Relaxed surfaces of Si6La4Be61 (P321)

Miller indices refer to the conventional cell with roughly a = 3.9 Å, c = 53.7 Å. A slab's termination, or an adsorbate's site, needn't be the most stable one. Unless it was free, the lattice is the bulk crystal's, which may come from another functional.

A (0001) slab with Si2 beyond the crystal's formula (Be61La4Si8), relaxed in r2SCAN:
73
Lattice="3.944 0 0 -1.972 3.4156 0 0 0 69.5452" pbc="T T F"
Si 0 2.277 7.457
Si 1.972 1.139 8.022
La 0 0 10.194
Be 1.972 1.139 12.38
Si 0 2.277 12.405
La 0 0 14.615
Si 1.972 1.139 16.751
Be 0 2.277 16.874
Be -0.664 1.159 18.717
Be 1.3 2.261 18.717
Be -0.636 3.411 18.717
Be 2.629 0.002 20.518
Be 0.659 1.138 20.518
Be 2.628 2.276 20.518
Be 1.316 0 22.296
Be -0.658 1.14 22.296
Be 1.314 2.276 22.296
Be 2.628 0 24.079
Be 0.658 1.139 24.079
Be -1.314 2.276 24.079
Be 1.316 0 25.861
Be -0.658 1.139 25.861
Be 1.314 2.276 25.861
Be 2.629 0 27.644
Be 0.657 1.139 27.644
Be -1.314 2.277 27.644
Be 1.315 0 29.426
Be -0.658 1.139 29.426
Be 1.314 2.277 29.426
Be 2.629 0 31.208
Be 0.657 1.139 31.208
Be -1.315 2.277 31.208
Be 1.315 0 32.991
Be -0.657 1.139 32.991
Be 1.315 2.277 32.991
Be 2.629 0 34.773
Be 0.657 1.139 34.773
Be -1.315 2.277 34.773
Be 1.315 0 36.555
Be -0.657 1.139 36.555
Be 1.314 2.277 36.555
Be 2.629 0 38.337
Be 0.657 1.139 38.337
Be -1.315 2.277 38.337
Be 1.315 0 40.119
Be -0.658 1.139 40.119
Be 1.314 2.277 40.119
Be 2.629 0 41.901
Be 0.658 1.139 41.901
Be -1.315 2.277 41.901
Be 1.316 0 43.684
Be -0.658 1.139 43.684
Be 1.314 2.276 43.684
Be 2.628 0 45.467
Be 0.658 1.139 45.467
Be -1.314 2.276 45.467
Be 1.316 0 47.249
Be -0.658 1.14 47.249
Be 1.314 2.276 47.249
Be 0.656 1.14 49.028
Be -1.313 2.278 49.028
Be 0.657 3.413 49.028
Be 1.336 0.005 50.828
Be 3.272 1.155 50.828
Be 1.308 2.256 50.828
Be 1.972 1.139 52.671
Si 0 2.277 52.794
La 0 0 54.93
Si 1.972 1.139 57.14
Be 0 2.277 57.165
La 0 0 59.352
Si 0 2.277 61.523
Si 1.972 1.139 62.088

A (0001) slab with Be57 beyond the crystal's formula (Be118La4Si6), relaxed in r2SCAN:
128
Lattice="3.944 0 0 -1.972 3.4156 0 0 0 101.5101" pbc="T T F"
Be 1.315 0 7.788
Be -0.657 1.138 7.788
Be 1.315 2.277 7.788
Be 2.629 0 9.612
Be 0.657 1.139 9.612
Be -1.315 2.277 9.612
Be 1.315 0 11.409
Be -0.657 1.139 11.409
Be 1.315 2.277 11.409
Be 2.629 0 13.2
Be 0.657 1.139 13.2
Be -1.315 2.277 13.2
Be 1.315 0 14.985
Be -0.657 1.139 14.985
Be 1.315 2.277 14.985
Be 2.629 0 16.769
Be 0.657 1.139 16.769
Be -1.315 2.277 16.769
Be 1.315 0 18.553
Be -0.657 1.139 18.553
Be 1.315 2.277 18.553
Be 2.629 0 20.335
Be 0.657 1.139 20.335
Be -1.315 2.277 20.335
Be 1.315 0 22.118
Be -0.657 1.139 22.118
Be 1.315 2.277 22.118
Be 2.629 0 23.9
Be 0.657 1.139 23.9
Be -1.315 2.277 23.9
Be 1.315 0 25.682
Be -0.657 1.139 25.682
Be 1.315 2.277 25.682
Be 2.629 0 27.465
Be 0.657 1.139 27.465
Be -1.315 2.277 27.465
Be 1.315 0 29.247
Be -0.658 1.139 29.247
Be 1.314 2.277 29.247
Be 2.629 0 31.029
Be 0.658 1.139 31.029
Be -1.315 2.277 31.029
Be 1.316 0 32.811
Be -0.658 1.139 32.811
Be 1.314 2.276 32.811
Be 2.628 0 34.594
Be 0.658 1.139 34.594
Be -1.314 2.276 34.594
Be 1.316 0 36.377
Be -0.658 1.14 36.377
Be 1.314 2.276 36.377
Be 0.656 1.14 38.155
Be -1.313 2.278 38.155
Be 0.657 3.414 38.155
Be 1.337 0.005 39.955
Be 3.272 1.155 39.955
Be 1.308 2.256 39.955
Be 1.972 1.139 41.796
Si 0 2.277 41.92
La 0 0 44.052
Be 0 2.277 46.248
Si 1.972 1.139 46.27
La 0 0 48.497
Si 0 2.277 50.647
Si 1.972 1.139 50.863
La 0 0 53.013
Si 0 2.277 55.24
Be 1.972 1.139 55.262
La 0 0 57.458
Si 1.972 1.139 59.59
Be 0 2.277 59.714
Be -0.664 1.16 61.555
Be 1.3 2.26 61.555
Be -0.635 3.411 61.555
Be 2.629 0.002 63.355
Be 0.659 1.138 63.355
Be 2.628 2.276 63.355
Be 1.316 0 65.133
Be -0.658 1.14 65.133
Be 1.314 2.276 65.133
Be 2.628 0 66.916
Be 0.658 1.139 66.916
Be -1.314 2.276 66.916
Be 1.316 0 68.699
Be -0.658 1.139 68.699
Be 1.314 2.276 68.699
Be 2.629 0 70.481
Be 0.657 1.139 70.481
Be -1.314 2.277 70.481
Be 1.315 0 72.263
Be -0.658 1.139 72.263
Be 1.314 2.277 72.263
Be 2.629 0 74.045
Be 0.657 1.139 74.045
Be -1.315 2.277 74.045
Be 1.315 0 75.828
Be -0.657 1.139 75.828
Be 1.315 2.277 75.828
Be 2.629 0 77.61
Be 0.657 1.139 77.61
Be -1.315 2.277 77.61
Be 1.315 0 79.393
Be -0.657 1.139 79.393
Be 1.315 2.277 79.393
Be 2.629 0 81.175
Be 0.657 1.139 81.175
Be -1.315 2.277 81.175
Be 1.315 0 82.958
Be -0.657 1.139 82.958
Be 1.315 2.277 82.958
Be 2.629 0 84.741
Be 0.657 1.139 84.741
Be -1.315 2.277 84.741
Be 1.315 0 86.525
Be -0.657 1.139 86.525
Be 1.315 2.277 86.525
Be 2.629 0 88.31
Be 0.657 1.139 88.31
Be -1.315 2.277 88.31
Be 1.315 0 90.101
Be -0.657 1.139 90.101
Be 1.315 2.277 90.101
Be 2.629 0 91.899
Be 0.657 1.139 91.899
Be -1.315 2.277 91.899
Be 1.315 0 93.722
Be -0.657 1.138 93.722
Be 1.315 2.277 93.722

A (0001) slab with Be51 beyond the crystal's formula (Be112La4Si6), relaxed in r2SCAN:
122
Lattice="3.944 0 0 -1.972 3.4156 0 0 0 97.9076" pbc="T T F"
Be 2.629 0 7.773
Be 0.657 1.138 7.773
Be -1.315 2.277 7.773
Be 1.315 0 9.596
Be -0.657 1.138 9.596
Be 1.315 2.277 9.596
Be 2.629 0 11.394
Be 0.657 1.138 11.394
Be -1.315 2.277 11.394
Be 1.315 0 13.186
Be -0.657 1.138 13.186
Be 1.315 2.277 13.186
Be 2.629 0 14.971
Be 0.657 1.139 14.971
Be -1.315 2.277 14.971
Be 1.315 0 16.755
Be -0.657 1.139 16.755
Be 1.315 2.277 16.755
Be 2.629 0 18.539
Be 0.657 1.139 18.539
Be -1.315 2.277 18.539
Be 1.315 0 20.322
Be -0.657 1.139 20.322
Be 1.315 2.277 20.322
Be 2.629 0 22.104
Be 0.657 1.139 22.104
Be -1.315 2.277 22.104
Be 1.315 0 23.886
Be -0.657 1.139 23.886
Be 1.315 2.277 23.886
Be 2.629 0 25.669
Be 0.657 1.139 25.669
Be -1.315 2.277 25.669
Be 1.315 0 27.451
Be -0.658 1.139 27.451
Be 1.314 2.277 27.451
Be 2.629 0 29.233
Be 0.658 1.139 29.233
Be -1.315 2.277 29.233
Be 1.316 0 31.015
Be -0.658 1.139 31.015
Be 1.314 2.276 31.015
Be 2.628 0 32.798
Be 0.658 1.139 32.798
Be -1.314 2.276 32.798
Be 1.316 0 34.58
Be -0.658 1.14 34.58
Be 1.314 2.276 34.58
Be 0.656 1.14 36.358
Be -1.313 2.278 36.358
Be 0.657 3.414 36.358
Be 1.337 0.005 38.158
Be 3.272 1.155 38.158
Be 1.308 2.256 38.158
Be 1.972 1.139 39.998
Si 0 2.277 40.121
La 0 0 42.253
Be 0 2.277 44.449
Si 1.972 1.139 44.47
La 0 0 46.696
Si 0 2.277 48.843
Si 1.972 1.139 49.065
La 0 0 51.212
Si 0 2.277 53.438
Be 1.972 1.139 53.458
La 0 0 55.655
Si 1.972 1.139 57.786
Be 0 2.277 57.91
Be -0.664 1.16 59.75
Be 1.3 2.26 59.75
Be -0.635 3.411 59.75
Be 2.629 0.002 61.549
Be 0.659 1.138 61.549
Be 2.628 2.276 61.549
Be 1.316 0 63.327
Be -0.658 1.14 63.327
Be 1.314 2.276 63.327
Be 2.628 0 65.11
Be 0.658 1.139 65.11
Be -1.314 2.276 65.11
Be 1.316 0 66.892
Be -0.658 1.139 66.892
Be 1.314 2.276 66.892
Be 2.629 0 68.674
Be 0.657 1.139 68.674
Be -1.314 2.277 68.674
Be 1.315 0 70.457
Be -0.658 1.139 70.457
Be 1.314 2.277 70.457
Be 2.629 0 72.239
Be 0.657 1.139 72.239
Be -1.315 2.277 72.239
Be 1.315 0 74.021
Be -0.657 1.139 74.021
Be 1.315 2.277 74.021
Be 2.629 0 75.804
Be 0.657 1.139 75.804
Be -1.315 2.277 75.804
Be 1.315 0 77.586
Be -0.657 1.139 77.586
Be 1.315 2.277 77.586
Be 2.629 0 79.369
Be 0.657 1.139 79.369
Be -1.315 2.277 79.369
Be 1.315 0 81.152
Be -0.657 1.139 81.152
Be 1.315 2.277 81.152
Be 2.629 0 82.937
Be 0.657 1.139 82.937
Be -1.315 2.277 82.937
Be 1.315 0 84.722
Be -0.657 1.138 84.722
Be 1.315 2.277 84.722
Be 2.629 0 86.513
Be 0.657 1.139 86.513
Be -1.315 2.277 86.513
Be 1.315 0 88.311
Be -0.657 1.138 88.311
Be 1.315 2.277 88.311
Be 2.629 0 90.135
Be 0.657 1.139 90.135
Be -1.315 2.277 90.135

A (0001) slab with Be2La4Si4 beyond the crystal's formula (Be63La8Si10), relaxed in r2SCAN:
81
Lattice="3.944 0 0 -1.972 3.4156 0 0 0 82.7745" pbc="T T F"
La 0 0 7.933
Be 0 2.277 9.95
Si 1.972 1.139 10.04
La 0 0 12.272
Si 0 2.277 14.417
Si 1.972 1.139 14.638
La 0 0 16.785
Be 1.972 1.139 19.033
Si 0 2.277 19.014
La 0 0 21.232
Si 1.972 1.139 23.365
Be 0 2.277 23.487
Be -0.664 1.16 25.329
Be 1.3 2.26 25.329
Be -0.635 3.411 25.329
Be 2.629 0.002 27.129
Be 0.659 1.138 27.129
Be 2.628 2.276 27.129
Be 1.316 0 28.908
Be -0.658 1.14 28.908
Be 1.314 2.276 28.908
Be 2.628 0 30.691
Be 0.658 1.14 30.691
Be -1.314 2.276 30.691
Be 1.316 0 32.474
Be -0.658 1.139 32.474
Be 1.314 2.276 32.474
Be 2.629 0 34.257
Be 0.657 1.139 34.257
Be -1.314 2.277 34.257
Be 1.315 0 36.039
Be -0.658 1.139 36.039
Be 1.314 2.277 36.039
Be 2.629 0 37.822
Be 0.657 1.139 37.822
Be -1.315 2.277 37.822
Be 1.315 0 39.605
Be -0.658 1.139 39.605
Be 1.314 2.277 39.605
Be 2.629 0 41.387
Be 0.657 1.139 41.387
Be -1.315 2.277 41.387
Be 1.315 0 43.17
Be -0.657 1.139 43.17
Be 1.314 2.277 43.17
Be 2.629 0 44.953
Be 0.657 1.139 44.953
Be -1.315 2.277 44.953
Be 1.315 0 46.735
Be -0.658 1.139 46.735
Be 1.314 2.277 46.735
Be 2.629 0 48.518
Be 0.658 1.139 48.518
Be -1.315 2.277 48.518
Be 1.316 0 50.301
Be -0.658 1.139 50.301
Be 1.314 2.276 50.301
Be 2.628 0 52.084
Be 0.658 1.139 52.084
Be -1.314 2.276 52.084
Be 1.316 0 53.867
Be -0.658 1.14 53.867
Be 1.314 2.276 53.867
Be 0.656 1.14 55.645
Be -1.313 2.277 55.645
Be 0.657 3.414 55.645
Be 1.337 0.005 57.446
Be 3.272 1.155 57.446
Be 1.308 2.256 57.446
Be 1.972 1.139 59.287
Si 0 2.277 59.41
La 0 0 61.543
Be 0 2.277 63.742
Si 1.972 1.139 63.761
La 0 0 65.989
Si 0 2.277 68.136
Si 1.972 1.139 68.357
La 0 0 70.503
Si 0 2.277 72.735
Be 1.972 1.139 72.825
La 0 0 74.842
